Relaxed structures: Fm-3m SrTe(100) on R-3m Ba2NF(01-12)

6 cells of SrTe(100) on 5 of Ba2NF(01-12), with [03-1] along [4-3-11]; the film is strained by +3.5% and −0.1% in the plane and −0.3% along its normal. The learned potential PET-MAD placed the film on the substrate, for up to three pairs of terminations. DFT then relaxed up to 6 Å on each side of the interface, with the rest of the substrate held and the rest of the film rigid, and the same atoms of each slab alone.

The interface (70 Ba, 35 F, 35 N, 36 Sr and 36 Te atoms), relaxed in r2SCAN+rVV10:
212
Lattice="-7.9535 6.9592 0 -11.9303 -6.9592 0 0 0 56" pbc="T T F"
Ba -9.94 -5.34 6.813
Ba -13.916 1.62 6.813
Ba -9.94 1.62 6.813
Ba -5.963 1.62 6.813
Ba -1.986 1.62 6.813
N -11.941 -6.278 8.094
N -15.917 0.681 8.094
N -11.941 0.681 8.094
N -7.964 0.681 8.094
N -3.987 0.681 8.094
F -13.918 -3.285 8.435
F -9.941 -3.285 8.435
F -5.965 -3.285 8.435
F -9.941 3.674 8.435
F -5.965 3.674 8.435
Ba -17.895 -0.755 9.502
Ba -13.919 -0.755 9.502
Ba -9.942 -0.755 9.502
Ba -5.965 -0.755 9.502
Ba -1.988 -0.755 9.502
Ba -11.935 -4.476 10.021
Ba -7.958 -4.476 10.021
Ba -11.935 2.484 10.021
Ba -7.958 2.484 10.021
Ba -3.981 2.483 10.021
F -15.898 -1.992 11.289
F -11.921 -1.992 11.289
F -7.944 -1.992 11.289
F -3.967 -1.992 11.289
F -7.944 4.967 11.289
N -9.937 -5.649 11.51
N -13.914 1.311 11.51
N -9.937 1.311 11.51
N -5.96 1.311 11.51
N -1.983 1.311 11.51
Ba -11.93 -6.721 13.011
Ba -15.907 0.239 13.011
Ba -11.93 0.239 13.011
Ba -7.953 0.239 13.011
Ba -3.977 0.239 13.011
Ba -13.919 -3.506 13.104
Ba -9.942 -3.506 13.104
Ba -13.919 3.454 13.104
Ba -9.942 3.454 13.104
Ba -5.965 3.454 13.104
N -11.93 -4.545 14.683
N -7.954 -4.545 14.683
F -17.895 -1.065 14.683
F -13.919 -1.065 14.683
F -9.942 -1.065 14.683
F -5.965 -1.065 14.683
F -1.988 -1.065 14.683
N -11.93 2.414 14.683
N -7.954 2.414 14.683
N -3.977 2.414 14.683
Ba -9.942 -5.584 16.262
Ba -13.919 1.375 16.262
Ba -9.942 1.375 16.262
Ba -5.965 1.375 16.262
Ba -1.988 1.375 16.262
Ba -15.907 -2.369 16.355
Ba -11.93 -2.369 16.355
Ba -7.953 -2.369 16.355
Ba -11.93 4.59 16.355
Ba -7.953 4.59 16.355
F -11.93 -6.888 17.934
N -13.919 -3.409 17.934
N -9.942 -3.409 17.934
N -5.965 -3.409 17.934
F -15.907 0.071 17.934
F -11.93 0.071 17.934
F -7.954 0.071 17.934
F -3.977 0.071 17.934
N -9.942 3.55 17.934
N -5.965 3.55 17.934
Ba -11.93 -4.448 19.514
Ba -7.954 -4.448 19.514
Ba -11.93 2.511 19.514
Ba -7.954 2.511 19.514
Ba -3.977 2.511 19.514
Ba -17.895 -1.233 19.606
Ba -13.919 -1.233 19.606
Ba -9.942 -1.233 19.606
Ba -5.965 -1.233 19.606
Ba -9.942 5.726 19.606
F -9.942 -5.752 21.186
N -15.907 -2.272 21.186
N -11.93 -2.272 21.186
N -7.954 -2.272 21.186
N -3.977 -2.272 21.186
F -13.919 1.207 21.186
F -9.942 1.207 21.186
F -5.965 1.207 21.186
F -1.988 1.207 21.186
N -7.953 4.687 21.186
Ba -13.919 -3.312 22.765
Ba -9.942 -3.312 22.765
Ba -5.965 -3.312 22.765
Ba -9.942 3.647 22.765
Ba -5.965 3.647 22.765
Ba -15.907 -0.097 22.857
Ba -11.93 -0.097 22.857
Ba -7.953 -0.097 22.857
Ba -3.977 -0.097 22.857
Ba -7.954 6.862 22.857
N -9.937 -1.15 24.342
N -5.959 -1.146 24.346
N -17.898 -1.132 24.397
N -13.925 -1.14 24.367
N -1.984 -1.148 24.363
F -11.934 -4.848 24.639
F -15.923 2.108 24.621
F -11.936 2.135 24.575
F -3.973 2.145 24.602
F -7.929 2.16 24.56
Ba -7.949 -2.355 25.842
Ba -11.935 4.617 25.811
Ba -7.962 4.626 25.839
Ba -11.921 -2.352 25.896
Ba -15.887 -2.342 25.895
Ba -13.897 0.937 26.349
Ba -9.958 0.925 26.331
Ba -5.993 0.934 26.333
Ba -17.867 0.941 26.368
Ba -1.994 0.949 26.4
F -9.958 3.447 27.349
F -9.905 -3.47 27.374
F -13.91 -3.443 27.429
F -13.892 3.476 27.355
F -5.994 3.471 27.384
N -11.864 -0.504 27.714
N -7.922 -0.525 27.697
N -4.011 -0.542 27.726
N -15.891 -0.516 27.778
N -8.036 6.411 27.788
Ba -17.981 -1.498 29.036
Ba -5.897 -1.486 29.027
Ba -10 5.378 29.034
Ba -13.894 -1.358 29.099
Ba -9.828 -1.415 29.058
Te -10.024 -4.509 32.442
Te -14.691 -3.326 32.427
Te -4.038 -1.081 32.403
Te -8.673 0.05 32.433
Te -13.341 1.219 32.432
Te -7.417 4.755 32.424
Sr -1.04 0.777 32.572
Sr -5.705 1.846 32.561
Sr -10.381 2.91 32.615
Sr -7.065 -2.873 32.674
Sr -11.687 -1.65 32.705
Sr -16.304 -0.408 32.664
Sr -10.03 -4.541 35.84
Sr -14.676 -3.381 35.828
Sr -4.046 -1.059 35.815
Sr -8.684 0.092 35.831
Te -1.079 0.685 35.819
Sr -13.336 1.25 35.84
Te -5.717 1.838 35.811
Te -10.354 2.989 35.835
Sr -7.383 4.739 35.823
Te -7.029 -2.806 35.868
Te -11.681 -1.643 35.886
Te -16.329 -0.48 35.865
Te -10.021 -4.547 39.156
Te -14.661 -3.387 39.156
Sr -7.039 -2.807 39.156
Sr -11.678 -1.647 39.156
Te -4.056 -1.067 39.156
Sr -16.318 -0.487 39.156
Te -8.696 0.093 39.156
Sr -1.073 0.673 39.156
Te -13.335 1.253 39.156
Sr -5.713 1.832 39.156
Sr -10.353 2.992 39.156
Te -7.37 4.732 39.156
Sr -10.021 -4.547 42.486
Sr -14.661 -3.387 42.486
Te -7.039 -2.807 42.486
Te -11.678 -1.647 42.486
Sr -4.056 -1.067 42.486
Te -16.318 -0.487 42.486
Sr -8.696 0.093 42.486
Te -1.073 0.673 42.486
Sr -13.335 1.253 42.486
Te -5.713 1.832 42.486
Te -10.353 2.992 42.486
Sr -7.37 4.732 42.486
Te -10.021 -4.543 45.78
Te -14.66 -3.383 45.78
Sr -7.029 -2.801 45.822
Sr -11.669 -1.641 45.822
Te -4.056 -1.063 45.78
Sr -16.309 -0.481 45.822
Te -8.695 0.097 45.78
Sr -1.064 0.678 45.822
Te -13.335 1.256 45.78
Sr -5.704 1.838 45.822
Sr -10.344 2.998 45.822
Te -7.369 4.736 45.78
Sr -10.015 -4.545 49.022
Sr -14.655 -3.385 49.022
Sr -4.05 -1.065 49.022
Sr -8.69 0.095 49.022
Sr -13.329 1.255 49.022
Sr -7.364 4.734 49.022
Te -7.036 -2.803 49.145
Te -11.675 -1.644 49.145
Te -16.315 -0.484 49.145
Te -1.07 0.676 49.145
Te -5.71 1.836 49.145
Te -10.349 2.996 49.145

The strained slab of Fm-3m SrTe(100) alone (36 Sr and 36 Te atoms), relaxed in r2SCAN+rVV10:
72
Lattice="-7.9535 6.9592 0 -11.9303 -6.9592 0 0 0 30.24" pbc="T T F"
Te -10.024 -4.543 6.796
Te -14.664 -3.383 6.796
Te -4.059 -1.063 6.796
Te -8.699 0.097 6.796
Te -13.338 1.257 6.796
Te -7.373 4.736 6.796
Sr -7.04 -2.805 6.919
Sr -11.68 -1.645 6.919
Sr -16.319 -0.485 6.919
Sr -1.075 0.675 6.919
Sr -5.714 1.834 6.919
Sr -10.354 2.994 6.919
Sr -10.025 -4.544 10.119
Sr -14.665 -3.384 10.119
Sr -4.06 -1.065 10.119
Sr -8.7 0.095 10.119
Sr -13.339 1.255 10.119
Sr -7.374 4.735 10.119
Te -7.045 -2.802 10.161
Te -11.684 -1.642 10.161
Te -16.324 -0.482 10.161
Te -1.079 0.678 10.161
Te -5.719 1.837 10.161
Te -10.359 2.997 10.161
Te -10.028 -4.546 13.454
Te -14.667 -3.386 13.454
Sr -7.045 -2.806 13.454
Sr -11.685 -1.646 13.454
Te -4.063 -1.066 13.454
Sr -16.324 -0.486 13.454
Te -8.702 0.094 13.454
Sr -1.08 0.674 13.454
Te -13.342 1.254 13.454
Sr -5.72 1.833 13.454
Sr -10.359 2.993 13.454
Te -7.377 4.733 13.454
Sr -10.028 -4.546 16.784
Sr -14.667 -3.386 16.784
Te -7.045 -2.806 16.784
Te -11.685 -1.646 16.784
Sr -4.063 -1.066 16.784
Te -16.324 -0.486 16.784
Sr -8.702 0.094 16.784
Te -1.08 0.674 16.784
Sr -13.342 1.254 16.784
Te -5.72 1.833 16.784
Te -10.359 2.993 16.784
Sr -7.377 4.733 16.784
Te -10.027 -4.542 20.078
Te -14.667 -3.382 20.078
Sr -7.036 -2.8 20.12
Sr -11.676 -1.64 20.12
Te -4.062 -1.062 20.078
Sr -16.315 -0.48 20.12
Te -8.702 0.098 20.078
Sr -1.071 0.679 20.12
Te -13.341 1.257 20.078
Sr -5.71 1.839 20.12
Sr -10.35 2.999 20.12
Te -7.376 4.737 20.078
Sr -10.022 -4.544 23.32
Sr -14.662 -3.384 23.32
Sr -4.057 -1.064 23.32
Sr -8.696 0.096 23.32
Sr -13.336 1.256 23.32
Sr -7.371 4.735 23.32
Te -7.042 -2.802 23.444
Te -11.682 -1.643 23.444
Te -16.321 -0.483 23.444
Te -1.077 0.677 23.444
Te -5.716 1.837 23.444
Te -10.356 2.997 23.444
